Relaxed structures from a DFT study of Ag at the Σ9 (114)[1-10] symmetric tilt grain boundary in bcc Mo

They can include metastable forms and reference structures, such as a clean host or a free molecule. Learned potentials proposed many of the starting structures, and made any amorphous part.

A periodic cell (AgMo143), relaxed in r2SCAN with the first 20 atoms held:
144
Lattice="8.9117 0 0 0 9.4523 0 0 0 27.2938" pbc="T T T"
Mo 1.114 3.699 0.082
Mo 5.57 3.699 0.082
Mo 3.342 8.425 0.082
Mo 7.798 8.425 0.082
Mo 1.114 1.07 0.304
Mo 5.57 1.07 0.304
Mo 3.342 5.796 0.304
Mo 7.798 5.796 0.304
Mo 3.342 3.192 1.466
Mo 7.798 3.192 1.466
Mo 1.114 7.918 1.466
Mo 5.57 7.918 1.466
Mo 3.342 0.528 25.355
Mo 7.798 0.528 25.355
Mo 1.114 5.255 25.355
Mo 5.57 5.255 25.355
Mo 3.342 3.078 26.033
Mo 7.798 3.078 26.033
Mo 1.114 7.804 26.033
Mo 5.57 7.804 26.033
Mo 3.342 0.625 2.087
Mo 7.799 0.625 2.087
Mo 1.115 5.351 2.087
Mo 5.571 5.352 2.087
Mo 1.115 2.661 2.861
Mo 5.572 2.66 2.86
Mo 3.343 7.387 2.859
Mo 7.8 7.386 2.859
Mo 1.116 0.06 3.555
Mo 5.572 0.059 3.557
Mo 3.344 4.786 3.556
Mo 7.799 4.786 3.556
Mo 3.343 2.128 4.348
Mo 7.799 2.128 4.348
Mo 1.115 6.855 4.349
Mo 5.572 6.854 4.348
Mo 1.116 4.252 5.047
Mo 5.572 4.252 5.048
Mo 3.344 8.979 5.047
Mo 7.8 8.98 5.048
Mo 1.116 1.62 5.812
Mo 5.572 1.622 5.812
Mo 3.345 6.348 5.81
Mo 7.798 6.348 5.81
Mo 3.343 3.731 6.524
Mo 7.8 3.731 6.524
Mo 1.115 8.457 6.524
Mo 5.571 8.458 6.526
Mo 3.344 1.086 7.318
Mo 7.798 1.086 7.319
Mo 1.115 5.813 7.317
Mo 5.571 5.814 7.319
Mo 1.115 3.197 8.019
Mo 5.571 3.199 8.024
Mo 3.342 7.927 8.021
Mo 7.8 7.926 8.021
Mo 1.115 0.572 8.776
Mo 5.571 0.571 8.778
Mo 3.342 5.299 8.771
Mo 7.799 5.299 8.771
Mo 3.345 2.692 9.494
Mo 7.798 2.692 9.493
Mo 1.115 7.418 9.49
Mo 5.571 7.416 9.499
Mo 3.347 0.029 10.284
Mo 7.796 0.029 10.285
Mo 1.116 4.758 10.275
Mo 5.572 4.756 10.287
Mo 1.116 2.143 10.998
Mo 5.573 2.147 10.99
Mo 3.343 6.883 10.983
Mo 7.802 6.883 10.983
Mo 3.366 4.196 11.678
Mo 7.778 4.196 11.679
Mo 1.117 8.902 11.702
Mo 5.572 8.917 11.712
Mo 3.351 1.627 12.386
Mo 7.795 1.628 12.386
Mo 1.117 6.357 12.371
Mo 5.572 6.363 12.385
Mo 1.117 0.904 13.741
Mo 5.573 1.004 13.731
Ag 1.115 3.683 13.72
Mo 3.351 5.744 13.739
Mo 7.794 5.745 13.739
Mo 5.569 3.631 13.91
Mo 3.323 8.36 13.893
Mo 7.814 8.36 13.896
Mo 3.341 1.555 15.111
Mo 7.8 1.554 15.11
Mo 1.115 6.276 15.14
Mo 5.571 6.29 15.102
Mo 5.569 8.843 15.75
Mo 3.359 4.126 15.791
Mo 7.781 4.125 15.79
Mo 1.114 8.827 15.765
Mo 1.114 2.079 16.498
Mo 5.57 2.065 16.505
Mo 3.342 6.797 16.524
Mo 7.798 6.797 16.524
Mo 1.114 4.676 17.231
Mo 5.571 4.668 17.198
Mo 3.345 9.398 17.204
Mo 7.795 9.398 17.204
Mo 3.346 2.606 18.006
Mo 7.795 2.606 18.006
Mo 1.115 7.332 18.011
Mo 5.57 7.329 17.998
Mo 1.114 0.484 18.706
Mo 5.57 0.479 18.706
Mo 3.34 5.208 18.721
Mo 7.8 5.208 18.72
Mo 1.114 3.101 19.473
Mo 5.571 3.104 19.465
Mo 3.341 7.833 19.473
Mo 7.8 7.833 19.472
Mo 3.344 0.993 20.177
Mo 7.797 0.993 20.178
Mo 1.114 5.721 20.183
Mo 5.571 5.72 20.176
Mo 3.342 3.637 20.977
Mo 7.799 3.637 20.978
Mo 1.115 8.363 20.976
Mo 5.571 8.364 20.973
Mo 1.114 1.522 21.681
Mo 5.57 1.523 21.68
Mo 3.345 6.251 21.685
Mo 7.796 6.251 21.685
Mo 1.115 4.146 22.435
Mo 5.57 4.144 22.434
Mo 3.343 8.874 22.433
Mo 7.798 8.874 22.433
Mo 5.57 6.751 23.149
Mo 3.342 2.023 23.15
Mo 7.798 2.024 23.15
Mo 1.114 6.751 23.15
Mo 3.343 4.684 23.941
Mo 7.798 4.684 23.941
Mo 1.115 9.41 23.941
Mo 5.571 9.409 23.938
Mo 1.115 2.559 24.649
Mo 5.571 2.558 24.651
Mo 3.342 7.285 24.652
Mo 7.799 7.285 24.651

A periodic cell (AgMo143), relaxed in r2SCAN with the first 20 atoms held:
144
Lattice="8.9117 0 0 0 9.4523 0 0 0 27.2938" pbc="T T T"
Mo 1.114 3.699 0.082
Mo 5.57 3.699 0.082
Mo 3.342 8.425 0.082
Mo 7.798 8.425 0.082
Mo 1.114 1.07 0.304
Mo 5.57 1.07 0.304
Mo 3.342 5.796 0.304
Mo 7.798 5.796 0.304
Mo 3.342 3.192 1.466
Mo 7.798 3.192 1.466
Mo 1.114 7.918 1.466
Mo 5.57 7.918 1.466
Mo 3.342 0.528 25.355
Mo 7.798 0.528 25.355
Mo 1.114 5.255 25.355
Mo 5.57 5.255 25.355
Mo 3.342 3.078 26.033
Mo 7.798 3.078 26.033
Mo 1.114 7.804 26.033
Mo 5.57 7.804 26.033
Mo 3.343 0.627 2.09
Mo 7.798 0.627 2.091
Mo 1.114 5.351 2.092
Mo 5.571 5.353 2.089
Mo 1.116 2.664 2.862
Mo 5.571 2.665 2.864
Mo 3.342 7.389 2.864
Mo 7.8 7.39 2.865
Mo 1.115 0.065 3.559
Mo 5.571 0.065 3.558
Mo 3.342 4.79 3.561
Mo 7.8 4.789 3.561
Mo 3.342 2.134 4.355
Mo 7.798 2.134 4.354
Mo 1.114 6.861 4.352
Mo 5.57 6.86 4.352
Mo 1.115 4.26 5.058
Mo 5.571 4.26 5.052
Mo 3.342 8.985 5.054
Mo 7.799 8.985 5.054
Mo 1.114 1.633 5.815
Mo 5.57 1.629 5.815
Mo 3.343 6.354 5.818
Mo 7.798 6.354 5.819
Mo 3.344 3.74 6.536
Mo 7.795 3.739 6.535
Mo 1.115 8.466 6.53
Mo 5.57 8.468 6.529
Mo 3.337 1.097 7.33
Mo 7.801 1.097 7.33
Mo 1.113 5.818 7.326
Mo 5.569 5.826 7.323
Mo 1.113 3.208 8.044
Mo 5.569 3.214 8.02
Mo 3.341 7.938 8.032
Mo 7.795 7.938 8.032
Mo 1.112 0.591 8.778
Mo 5.568 0.59 8.785
Mo 3.338 5.308 8.79
Mo 7.798 5.308 8.79
Mo 3.333 2.705 9.514
Mo 7.804 2.705 9.513
Mo 1.113 7.423 9.486
Mo 5.569 7.43 9.495
Mo 3.341 0.043 10.303
Mo 7.797 0.043 10.303
Mo 1.113 4.765 10.309
Mo 5.569 4.777 10.286
Mo 1.113 2.16 11.041
Mo 5.569 2.186 10.972
Mo 3.347 6.894 11.007
Mo 7.791 6.894 11.007
Mo 1.113 8.903 11.639
Mo 3.344 4.203 11.738
Mo 7.793 4.204 11.737
Mo 5.569 8.924 11.695
Mo 3.404 1.669 12.398
Mo 7.735 1.671 12.397
Mo 1.114 6.407 12.385
Mo 5.57 6.395 12.379
Ag 1.113 1.039 13.71
Mo 5.569 1.047 13.728
Mo 3.344 5.78 13.735
Mo 7.794 5.779 13.735
Mo 1.111 3.815 13.849
Mo 5.565 3.689 13.952
Mo 3.292 8.423 14.055
Mo 7.841 8.423 14.053
Mo 3.378 1.529 15.104
Mo 7.759 1.529 15.103
Mo 1.111 6.273 15.125
Mo 5.568 6.281 15.108
Mo 3.344 4.104 15.717
Mo 7.791 4.104 15.716
Mo 5.568 8.831 15.743
Mo 1.112 8.819 15.763
Mo 1.112 2.059 16.447
Mo 5.569 2.071 16.529
Mo 3.341 6.793 16.504
Mo 7.795 6.793 16.505
Mo 1.113 4.661 17.198
Mo 5.568 4.663 17.195
Mo 3.342 9.396 17.215
Mo 7.795 9.395 17.214
Mo 3.337 2.596 17.989
Mo 7.801 2.596 17.988
Mo 1.113 7.304 18.017
Mo 5.569 7.317 18.006
Mo 1.112 0.476 18.697
Mo 5.569 0.472 18.699
Mo 3.338 5.191 18.697
Mo 7.799 5.191 18.697
Mo 1.113 3.092 19.445
Mo 5.569 3.098 19.466
Mo 3.34 7.825 19.463
Mo 7.798 7.826 19.463
Mo 3.338 0.992 20.18
Mo 7.8 0.992 20.18
Mo 1.113 5.709 20.18
Mo 5.569 5.715 20.175
Mo 3.345 3.632 20.968
Mo 7.795 3.632 20.968
Mo 1.114 8.356 20.971
Mo 5.569 8.361 20.97
Mo 1.114 1.521 21.675
Mo 5.57 1.516 21.676
Mo 3.343 6.244 21.678
Mo 7.796 6.244 21.677
Mo 1.114 4.143 22.424
Mo 5.57 4.142 22.43
Mo 3.341 8.869 22.43
Mo 7.8 8.869 22.43
Mo 3.341 2.021 23.15
Mo 7.798 2.022 23.149
Mo 1.114 6.749 23.149
Mo 5.57 6.747 23.148
Mo 3.341 4.681 23.936
Mo 7.8 4.681 23.936
Mo 1.114 9.407 23.936
Mo 5.571 9.407 23.938
Mo 1.115 2.557 24.647
Mo 5.571 2.558 24.646
Mo 3.342 7.283 24.648
Mo 7.799 7.283 24.648

A periodic cell (AgMo143), relaxed in r2SCAN with the first 20 atoms held:
144
Lattice="8.9117 0 0 0 9.4523 0 0 0 27.2938" pbc="T T T"
Mo 1.114 3.699 0.082
Mo 5.57 3.699 0.082
Mo 3.342 8.425 0.082
Mo 7.798 8.425 0.082
Mo 1.114 1.07 0.304
Mo 5.57 1.07 0.304
Mo 3.342 5.796 0.304
Mo 7.798 5.796 0.304
Mo 3.342 3.192 1.466
Mo 7.798 3.192 1.466
Mo 1.114 7.918 1.466
Mo 5.57 7.918 1.466
Mo 3.342 0.528 25.355
Mo 7.798 0.528 25.355
Mo 1.114 5.255 25.355
Mo 5.57 5.255 25.355
Mo 3.342 3.078 26.033
Mo 7.798 3.078 26.033
Mo 1.114 7.804 26.033
Mo 5.57 7.804 26.033
Mo 3.342 0.621 2.085
Mo 7.797 0.621 2.086
Mo 1.113 5.346 2.086
Mo 5.57 5.346 2.086
Mo 1.114 2.653 2.86
Mo 5.57 2.652 2.861
Mo 3.342 7.379 2.86
Mo 7.798 7.379 2.859
Mo 1.114 0.05 3.557
Mo 5.57 0.05 3.557
Mo 3.342 4.776 3.557
Mo 7.798 4.776 3.557
Mo 3.342 2.116 4.344
Mo 7.798 2.117 4.343
Mo 1.114 6.843 4.342
Mo 5.57 6.843 4.342
Mo 1.115 4.237 5.044
Mo 5.569 4.237 5.044
Mo 3.342 8.964 5.045
Mo 7.798 8.964 5.043
Mo 1.113 1.603 5.812
Mo 5.57 1.603 5.812
Mo 3.341 6.33 5.812
Mo 7.797 6.329 5.811
Mo 3.341 3.711 6.523
Mo 7.797 3.712 6.525
Mo 1.114 8.439 6.524
Mo 5.568 8.439 6.525
Mo 3.341 1.064 7.309
Mo 7.796 1.066 7.306
Mo 1.113 5.793 7.302
Mo 5.567 5.793 7.302
Mo 1.114 3.173 8.018
Mo 5.567 3.173 8.018
Mo 3.34 7.9 8.018
Mo 7.796 7.904 8.012
Mo 1.113 0.54 8.789
Mo 5.566 0.54 8.789
Mo 3.34 5.265 8.786
Mo 7.796 5.263 8.784
Mo 3.34 2.658 9.491
Mo 7.796 2.658 9.495
Mo 1.113 7.382 9.487
Mo 5.567 7.383 9.487
Mo 3.34 -0.001 10.277
Mo 7.796 0.004 10.27
Mo 1.108 4.733 10.262
Mo 5.573 4.733 10.262
Mo 1.111 2.124 10.98
Mo 5.569 2.123 10.98
Mo 3.341 6.846 10.981
Mo 7.797 6.861 10.952
Mo 3.341 4.152 11.734
Mo 7.797 4.163 11.738
Mo 1.114 8.88 11.744
Mo 5.569 8.88 11.743
Mo 3.342 1.563 12.373
Mo 7.797 1.593 12.385
Mo 1.106 6.298 12.38
Mo 5.577 6.298 12.38
Mo 1.155 3.672 13.408
Mo 5.525 3.67 13.41
Mo 7.795 8.374 13.388
Mo 3.338 8.371 13.552
Mo 7.799 5.833 13.721
Mo 1.114 1.038 13.774
Mo 5.572 1.037 13.774
Mo 3.343 5.748 13.768
Mo 7.798 1.409 15.13
Mo 3.342 1.617 15.111
Mo 1.119 6.314 15.136
Mo 5.567 6.312 15.136
Ag 7.794 4.04 15.642
Mo 3.342 4.156 15.814
Mo 1.127 8.854 15.788
Mo 5.557 8.854 15.789
Mo 1.095 2.121 16.505
Mo 5.587 2.121 16.504
Mo 3.341 6.84 16.491
Mo 7.797 6.846 16.494
Mo 1.126 4.717 17.24
Mo 5.554 4.716 17.24
Mo 3.341 9.441 17.198
Mo 7.796 9.421 17.228
Mo 3.341 2.628 17.998
Mo 7.798 2.607 18.035
Mo 1.113 7.361 18.013
Mo 5.569 7.361 18.013
Mo 1.119 0.506 18.718
Mo 5.563 0.506 18.719
Mo 3.341 5.236 18.72
Mo 7.797 5.221 18.691
Mo 1.114 3.13 19.475
Mo 5.569 3.13 19.475
Mo 3.341 7.849 19.464
Mo 7.798 7.854 19.472
Mo 3.341 1.012 20.174
Mo 7.797 1.005 20.19
Mo 1.108 5.74 20.187
Mo 5.575 5.741 20.187
Mo 7.797 3.649 20.98
Mo 3.342 3.654 20.97
Mo 1.113 8.381 20.981
Mo 5.57 8.381 20.981
Mo 1.116 1.54 21.684
Mo 5.569 1.54 21.685
Mo 3.342 6.264 21.678
Mo 7.798 6.259 21.667
Mo 1.113 4.16 22.436
Mo 5.57 4.16 22.435
Mo 3.342 8.883 22.431
Mo 7.798 8.883 22.437
Mo 3.342 2.035 23.147
Mo 7.798 2.034 23.148
Mo 1.115 6.759 23.154
Mo 5.569 6.759 23.155
Mo 3.343 4.689 23.941
Mo 7.798 4.689 23.941
Mo 1.116 9.419 23.944
Mo 5.57 9.418 23.943
Mo 3.343 7.288 24.65
Mo 7.799 7.289 24.645
Mo 1.114 2.563 24.653
Mo 5.571 2.563 24.654

A periodic cell (Mo144), relaxed in r2SCAN with the first 20 atoms held:
144
Lattice="8.9117 0 0 0 9.4523 0 0 0 27.2938" pbc="T T T"
Mo 1.114 3.699 0.082
Mo 5.57 3.699 0.082
Mo 3.342 8.425 0.082
Mo 7.798 8.425 0.082
Mo 1.114 1.07 0.304
Mo 5.57 1.07 0.304
Mo 3.342 5.796 0.304
Mo 7.798 5.796 0.304
Mo 3.342 3.192 1.466
Mo 7.798 3.192 1.466
Mo 1.114 7.918 1.466
Mo 5.57 7.918 1.466
Mo 3.342 0.528 25.355
Mo 7.798 0.528 25.355
Mo 1.114 5.255 25.355
Mo 5.57 5.255 25.355
Mo 3.342 3.078 26.033
Mo 7.798 3.078 26.033
Mo 1.114 7.804 26.033
Mo 5.57 7.804 26.033
Mo 3.341 0.617 2.091
Mo 7.797 0.617 2.091
Mo 1.114 5.343 2.091
Mo 5.569 5.343 2.091
Mo 1.115 2.648 2.863
Mo 5.57 2.648 2.863
Mo 3.342 7.374 2.863
Mo 7.798 7.374 2.863
Mo 1.115 0.044 3.561
Mo 5.57 0.044 3.561
Mo 3.342 4.77 3.561
Mo 7.798 4.77 3.561
Mo 3.342 2.109 4.348
Mo 7.798 2.109 4.349
Mo 1.114 6.835 4.349
Mo 5.57 6.835 4.349
Mo 1.115 4.228 5.051
Mo 5.571 4.228 5.051
Mo 3.343 8.954 5.051
Mo 7.799 8.954 5.051
Mo 1.114 1.592 5.818
Mo 5.57 1.592 5.818
Mo 3.342 6.318 5.818
Mo 7.798 6.318 5.818
Mo 3.342 3.701 6.53
Mo 7.798 3.701 6.529
Mo 1.114 8.427 6.53
Mo 5.57 8.427 6.53
Mo 3.342 1.051 7.317
Mo 7.798 1.051 7.317
Mo 1.114 5.777 7.317
Mo 5.569 5.777 7.317
Mo 1.113 3.16 8.028
Mo 5.569 3.16 8.028
Mo 3.341 7.887 8.028
Mo 7.797 7.887 8.028
Mo 1.113 0.525 8.795
Mo 5.569 0.525 8.795
Mo 3.341 5.251 8.795
Mo 7.796 5.251 8.795
Mo 3.341 2.643 9.497
Mo 7.797 2.643 9.497
Mo 1.113 7.369 9.497
Mo 5.569 7.369 9.497
Mo 1.113 4.709 10.287
Mo 5.569 4.709 10.287
Mo 3.341 9.435 10.287
Mo 7.797 9.435 10.286
Mo 1.113 2.104 10.986
Mo 5.569 2.104 10.986
Mo 3.341 6.831 10.986
Mo 7.797 6.831 10.986
Mo 3.342 4.134 11.748
Mo 7.798 4.133 11.748
Mo 1.114 8.86 11.748
Mo 5.57 8.86 11.748
Mo 3.342 1.568 12.381
Mo 7.798 1.567 12.381
Mo 1.115 6.294 12.381
Mo 5.57 6.294 12.381
Mo 1.112 3.656 13.569
Mo 5.568 3.656 13.569
Mo 3.34 8.382 13.569
Mo 7.796 8.382 13.572
Mo 1.116 1.023 13.76
Mo 5.572 1.023 13.76
Mo 3.344 5.749 13.759
Mo 7.8 5.749 13.759
Mo 3.343 1.614 15.112
Mo 7.799 1.616 15.112
Mo 1.115 6.341 15.111
Mo 5.572 6.341 15.111
Mo 3.342 4.159 15.773
Mo 7.798 4.16 15.774
Mo 1.114 8.886 15.774
Mo 5.57 8.886 15.774
Mo 1.114 2.123 16.493
Mo 5.57 2.123 16.493
Mo 3.342 6.849 16.493
Mo 7.798 6.849 16.493
Mo 1.114 4.719 17.198
Mo 5.569 4.719 17.198
Mo 3.341 9.445 17.198
Mo 7.797 9.445 17.198
Mo 7.798 2.65 17.994
Mo 3.342 2.65 17.994
Mo 1.114 7.376 17.994
Mo 5.57 7.376 17.994
Mo 1.114 0.521 18.708
Mo 5.57 0.521 18.708
Mo 3.342 5.247 18.708
Mo 7.798 5.247 18.708
Mo 1.114 3.14 19.46
Mo 5.57 3.14 19.46
Mo 3.342 7.866 19.46
Mo 7.798 7.866 19.46
Mo 3.342 1.023 20.169
Mo 7.798 1.024 20.169
Mo 1.114 5.75 20.169
Mo 5.57 5.75 20.169
Mo 3.342 3.664 20.97
Mo 7.798 3.664 20.97
Mo 1.115 8.39 20.97
Mo 5.57 8.39 20.97
Mo 1.115 1.548 21.678
Mo 5.57 1.548 21.678
Mo 3.342 6.274 21.678
Mo 7.798 6.274 21.678
Mo 1.114 4.166 22.429
Mo 5.57 4.166 22.429
Mo 3.342 8.893 22.428
Mo 7.798 8.893 22.428
Mo 3.342 2.039 23.146
Mo 7.798 2.039 23.146
Mo 1.114 6.765 23.146
Mo 5.57 6.765 23.146
Mo 3.343 4.695 23.939
Mo 7.799 4.695 23.939
Mo 1.115 9.421 23.939
Mo 5.571 9.421 23.939
Mo 1.115 2.567 24.649
Mo 5.571 2.567 24.649
Mo 3.343 7.293 24.648
Mo 7.799 7.293 24.648

A periodic cell (AgMo143), relaxed in r2SCAN with the first 20 atoms held:
144
Lattice="8.9117 0 0 0 9.4523 0 0 0 27.2938" pbc="T T T"
Mo 1.114 3.699 0.082
Mo 5.57 3.699 0.082
Mo 3.342 8.425 0.082
Mo 7.798 8.425 0.082
Mo 1.114 1.07 0.304
Mo 5.57 1.07 0.304
Mo 3.342 5.796 0.304
Mo 7.798 5.796 0.304
Mo 3.342 3.192 1.466
Mo 7.798 3.192 1.466
Mo 1.114 7.918 1.466
Mo 5.57 7.918 1.466
Mo 3.342 0.528 25.355
Mo 7.798 0.528 25.355
Mo 1.114 5.255 25.355
Mo 5.57 5.255 25.355
Mo 3.342 3.078 26.033
Mo 7.798 3.078 26.033
Mo 1.114 7.804 26.033
Mo 5.57 7.804 26.033
Mo 3.343 0.623 2.09
Mo 7.799 0.625 2.085
Mo 1.116 5.352 2.085
Mo 5.569 5.351 2.085
Mo 1.116 2.658 2.857
Mo 5.572 2.659 2.858
Mo 3.344 7.385 2.862
Mo 7.8 7.384 2.865
Mo 1.117 0.06 3.553
Mo 5.571 0.06 3.554
Mo 3.344 4.784 3.556
Mo 7.8 4.784 3.555
Mo 3.343 2.127 4.348
Mo 7.8 2.127 4.347
Mo 1.117 6.853 4.343
Mo 5.57 6.853 4.343
Mo 1.116 4.252 5.042
Mo 5.572 4.252 5.043
Mo 3.343 8.976 5.05
Mo 7.8 8.976 5.043
Mo 1.118 1.621 5.81
Mo 5.57 1.621 5.81
Mo 3.344 6.344 5.817
Mo 7.8 6.339 5.826
Mo 3.344 3.73 6.53
Mo 7.799 3.726 6.519
Mo 1.115 8.457 6.519
Mo 5.572 8.456 6.518
Mo 3.344 1.084 7.318
Mo 7.798 1.076 7.301
Mo 1.11 5.812 7.305
Mo 5.577 5.813 7.304
Mo 1.115 3.201 8.014
Mo 5.571 3.201 8.014
Mo 3.343 7.919 8.025
Mo 7.799 7.924 8.018
Mo 1.121 0.57 8.774
Mo 5.564 0.57 8.774
Mo 3.343 5.298 8.774
Mo 7.799 5.285 8.801
Mo 3.343 2.682 9.499
Mo 7.8 2.66 9.452
Mo 1.116 7.415 9.482
Mo 5.571 7.416 9.482
Mo 1.127 4.77 10.25
Mo 5.559 4.77 10.25
Mo 3.342 0.043 10.288
Mo 7.799 0.023 10.26
Mo 1.097 2.171 10.989
Mo 5.591 2.17 10.988
Mo 3.345 6.888 11.004
Mo 7.799 6.892 10.999
Mo 3.344 4.193 11.674
Mo 1.126 8.895 11.691
Mo 5.562 8.894 11.692
Ag 7.799 4.074 11.832
Mo 7.8 1.453 12.371
Mo 3.345 1.646 12.386
Mo 1.12 6.351 12.36
Mo 5.57 6.35 12.361
Mo 1.115 1.022 13.717
Mo 5.573 1.022 13.717
Mo 3.343 5.742 13.722
Mo 7.801 5.823 13.769
Mo 3.34 8.359 13.953
Mo 1.156 3.649 14.068
Mo 5.525 3.652 14.071
Mo 7.794 8.354 14.093
Mo 3.341 1.529 15.119
Mo 7.797 1.556 15.109
Mo 1.105 6.263 15.113
Mo 5.577 6.262 15.113
Mo 3.34 4.111 15.75
Mo 7.796 4.122 15.748
Mo 1.113 8.839 15.748
Mo 5.568 8.839 15.748
Mo 1.111 2.074 16.513
Mo 5.569 2.074 16.513
Mo 3.341 6.795 16.513
Mo 7.796 6.81 16.542
Mo 1.108 4.677 17.227
Mo 5.573 4.678 17.227
Mo 3.341 9.399 17.214
Mo 7.796 9.402 17.222
Mo 3.341 2.601 18.003
Mo 7.797 2.602 18
Mo 1.114 7.325 18.008
Mo 5.568 7.325 18.008
Mo 1.114 0.477 18.705
Mo 5.567 0.477 18.705
Mo 3.341 5.202 18.707
Mo 7.797 5.201 18.709
Mo 1.114 3.102 19.471
Mo 5.569 3.103 19.471
Mo 3.341 7.83 19.472
Mo 7.797 7.834 19.478
Mo 3.341 0.992 20.183
Mo 7.797 0.994 20.187
Mo 1.114 5.72 20.19
Mo 5.568 5.721 20.19
Mo 3.342 3.635 20.976
Mo 7.798 3.636 20.976
Mo 1.115 8.363 20.976
Mo 5.569 8.363 20.975
Mo 1.113 1.522 21.682
Mo 5.57 1.522 21.683
Mo 3.342 6.249 21.682
Mo 7.798 6.248 21.683
Mo 1.115 4.145 22.435
Mo 5.569 4.146 22.435
Mo 3.342 8.872 22.435
Mo 7.798 8.873 22.437
Mo 3.342 2.024 23.152
Mo 7.798 2.025 23.153
Mo 1.114 6.75 23.154
Mo 5.57 6.751 23.154
Mo 3.343 4.683 23.94
Mo 7.798 4.683 23.94
Mo 1.114 9.409 23.94
Mo 5.571 9.409 23.94
Mo 1.115 2.559 24.649
Mo 5.57 2.559 24.65
Mo 3.343 7.285 24.65
Mo 7.799 7.283 24.652

A periodic cell (AgMo143), relaxed in r2SCAN with the first 20 atoms held:
144
Lattice="8.9117 0 0 0 9.4523 0 0 0 27.2938" pbc="T T T"
Mo 1.114 3.699 0.082
Mo 5.57 3.699 0.082
Mo 3.342 8.425 0.082
Mo 7.798 8.425 0.082
Mo 1.114 1.07 0.304
Mo 5.57 1.07 0.304
Mo 3.342 5.796 0.304
Mo 7.798 5.796 0.304
Mo 3.342 3.192 1.466
Mo 7.798 3.192 1.466
Mo 1.114 7.918 1.466
Mo 5.57 7.918 1.466
Mo 3.342 0.528 25.355
Mo 7.798 0.528 25.355
Mo 1.114 5.255 25.355
Mo 5.57 5.255 25.355
Mo 3.342 3.078 26.033
Mo 7.798 3.078 26.033
Mo 1.114 7.804 26.033
Mo 5.57 7.804 26.033
Mo 3.342 0.622 2.091
Mo 7.798 0.622 2.089
Mo 1.115 5.347 2.09
Mo 5.569 5.347 2.09
Mo 1.115 2.656 2.862
Mo 5.57 2.656 2.862
Mo 3.343 7.38 2.857
Mo 7.799 7.382 2.859
Mo 1.116 0.053 3.559
Mo 5.57 0.053 3.558
Mo 3.342 4.78 3.567
Mo 7.798 4.779 3.56
Mo 3.342 2.122 4.347
Mo 7.798 2.119 4.349
Mo 1.114 6.845 4.348
Mo 5.57 6.845 4.348
Mo 1.113 4.241 5.049
Mo 5.572 4.241 5.049
Mo 7.798 8.97 5.047
Mo 3.342 8.968 5.052
Mo 1.113 1.611 5.815
Mo 5.57 1.612 5.815
Mo 3.342 6.328 5.811
Mo 7.798 6.338 5.813
Mo 3.341 3.709 6.545
Mo 7.798 3.721 6.527
Mo 1.114 8.445 6.529
Mo 5.568 8.446 6.528
Mo 3.341 1.08 7.306
Mo 7.797 1.073 7.322
Mo 1.117 5.798 7.321
Mo 5.564 5.798 7.321
Mo 1.119 3.187 8.027
Mo 5.562 3.187 8.027
Mo 3.34 7.901 8.021
Mo 7.796 7.912 8.024
Mo 1.108 0.556 8.78
Mo 5.571 0.557 8.78
Mo 3.34 5.273 8.795
Mo 7.796 5.279 8.778
Mo 7.796 2.683 9.478
Mo 1.1 7.391 9.498
Mo 5.58 7.391 9.498
Mo 3.339 2.65 9.554
Mo 3.34 9.4 10.175
Mo 7.797 0.014 10.297
Mo 1.12 4.745 10.295
Mo 5.561 4.743 10.294
Mo 1.052 2.152 10.987
Mo 5.631 2.153 10.987
Mo 3.341 6.87 10.994
Mo 7.796 6.886 10.991
Mo 7.797 4.199 11.702
Mo 1.126 8.912 11.726
Mo 5.554 8.912 11.725
Mo 3.339 4.16 11.751
Ag 3.342 1.448 12.353
Mo 7.797 1.645 12.384
Mo 1.106 6.353 12.373
Mo 5.575 6.351 12.373
Mo 3.34 5.761 13.715
Mo 7.797 5.771 13.719
Mo 1.064 1.066 13.757
Mo 5.621 1.062 13.756
Mo 7.795 8.415 13.754
Mo 3.338 8.385 13.933
Mo 1.056 3.701 14.012
Mo 5.618 3.7 14.017
Mo 3.34 1.599 15.072
Mo 7.795 1.583 15.15
Mo 1.111 6.305 15.112
Mo 5.568 6.305 15.111
Mo 3.339 4.135 15.732
Mo 1.108 8.872 15.722
Mo 5.57 8.872 15.724
Mo 7.795 4.142 15.755
Mo 1.121 2.094 16.517
Mo 5.557 2.095 16.517
Mo 3.339 6.816 16.5
Mo 7.795 6.826 16.501
Mo 1.113 4.697 17.215
Mo 5.565 4.698 17.215
Mo 3.34 9.415 17.185
Mo 7.795 9.413 17.209
Mo 3.34 2.613 17.985
Mo 7.796 2.622 18.01
Mo 1.116 7.348 17.998
Mo 5.564 7.348 17.998
Mo 1.114 0.492 18.699
Mo 5.566 0.492 18.699
Mo 3.339 5.217 18.698
Mo 7.795 5.222 18.705
Mo 1.113 3.119 19.47
Mo 5.568 3.119 19.47
Mo 3.34 7.844 19.459
Mo 7.796 7.845 19.461
Mo 3.341 1.002 20.172
Mo 7.797 1.002 20.177
Mo 1.112 5.734 20.179
Mo 5.569 5.734 20.179
Mo 3.341 3.646 20.967
Mo 7.797 3.647 20.974
Mo 1.113 8.373 20.973
Mo 5.569 8.373 20.973
Mo 1.114 1.53 21.678
Mo 5.569 1.53 21.678
Mo 3.341 6.257 21.675
Mo 7.797 6.258 21.678
Mo 1.114 4.154 22.432
Mo 5.569 4.154 22.432
Mo 3.342 8.879 22.429
Mo 7.797 8.879 22.43
Mo 3.342 2.029 23.148
Mo 7.797 2.029 23.149
Mo 1.114 6.757 23.149
Mo 5.569 6.756 23.149
Mo 3.342 4.686 23.935
Mo 7.799 4.687 23.938
Mo 1.115 9.414 23.938
Mo 5.569 9.414 23.938
Mo 1.115 2.561 24.649
Mo 5.57 2.562 24.648
Mo 3.342 7.287 24.647
Mo 7.798 7.288 24.647
